Relaxed structures: Si0.625Ge0.28125Sn0.09375/Si0.65625Ge0.34375 on Si0.75Ge0.25(001)

Each layer is strained to the substrate's lattice, and an alloy is one quasirandom cell.

A superlattice of the two layers (Ge31Si61Sn4), relaxed in r2SCAN:
96
Lattice="7.7584 0 0 0 7.7584 0 0 0 33.5484" pbc="T T T"
Si 3.862 3.902 0.73
Ge 3.873 7.731 0.746
Si 0.014 3.895 0.792
Ge 0.004 7.743 0.813
Si 1.96 3.905 2.136
Si 5.796 3.883 2.091
Si 5.794 0.003 2.153
Si 1.962 7.736 2.186
Si 5.71 1.955 3.424
Si 2.043 1.954 3.45
Ge 5.822 5.81 3.545
Si 1.938 5.807 3.556
Sn 7.744 1.95 4.933
Si 3.888 1.952 4.877
Si 3.856 5.811 4.911
Si 0.025 5.81 4.959
Si 3.878 0.004 6.223
Si 3.901 3.88 6.249
Si 7.736 3.995 6.426
Si 0.003 7.644 6.403
Ge 2 0.006 7.71
Ge 1.997 3.875 7.702
Si 5.759 3.927 7.696
Ge 5.759 7.71 7.705
Si 2.031 1.948 9.095
Ge 5.736 1.974 9.072
Si 5.681 5.784 9.117
Ge 2.066 5.812 9.152
Sn 0.025 1.971 10.625
Ge 3.859 1.972 10.605
Si 3.909 5.786 10.609
Sn 7.721 5.791 10.632
Si 3.882 3.923 12.028
Ge 3.884 7.713 12.009
Ge 0.001 0.006 12.255
Si 0.001 3.877 12.272
Si 5.753 0.008 13.501
Si 2.006 3.912 13.488
Si 5.755 3.88 13.485
Si 2.009 7.734 13.515
Si 2.092 1.949 14.785
Si 5.664 1.94 14.803
Si 1.969 5.817 14.906
Ge 5.794 5.829 14.916
Sn 0.003 1.92 16.222
Si 3.872 1.923 16.282
Si 0.034 5.841 16.281
Si 3.85 5.837 16.305
Ge 3.896 3.881 17.673
Si 0.04 7.657 17.744
Si 3.845 7.758 17.652
Ge 7.741 3.981 17.752
Ge 5.794 7.73 19.048
Si 1.969 0 19.084
Ge 1.96 3.873 19.142
Si 5.798 3.904 19.109
Si 1.968 1.9 20.475
Ge 5.792 1.95 20.469
Ge 5.786 5.805 20.538
Ge 1.973 5.858 20.542
Ge 0.029 1.905 21.864
Si 3.853 1.932 21.883
Si 0 5.846 21.888
Si 3.88 5.822 21.966
Si 3.876 0.017 23.27
Ge 0.01 3.9 23.27
Si 3.869 3.859 23.272
Si 0.003 7.734 23.269
Si 5.822 0.023 24.598
Si 5.798 3.854 24.633
Si 1.937 7.754 24.624
Si 1.962 3.881 24.658
Si 1.917 1.929 25.975
Si 5.842 1.922 25.974
Si 1.947 5.827 25.998
Ge 5.812 5.835 25.998
Si 0.001 1.911 27.337
Ge 3.879 1.904 27.349
Si 0.029 5.844 27.366
Si 3.85 5.852 27.376
Si 0.032 0.009 28.729
Ge 3.898 3.902 28.745
Ge 7.741 3.867 28.718
Si 3.848 7.736 28.764
Si 1.932 0.023 30.132
Si 5.826 3.883 30.133
Ge 5.826 7.752 30.106
Ge 1.934 3.853 30.16
Si 1.964 1.912 31.535
Ge 5.793 1.963 31.535
Ge 1.92 5.846 31.548
Ge 5.838 5.792 31.552
Ge 0.031 1.958 32.934
Si 3.849 1.955 32.933
Si 3.875 5.798 32.903
Si 0.003 5.802 32.971
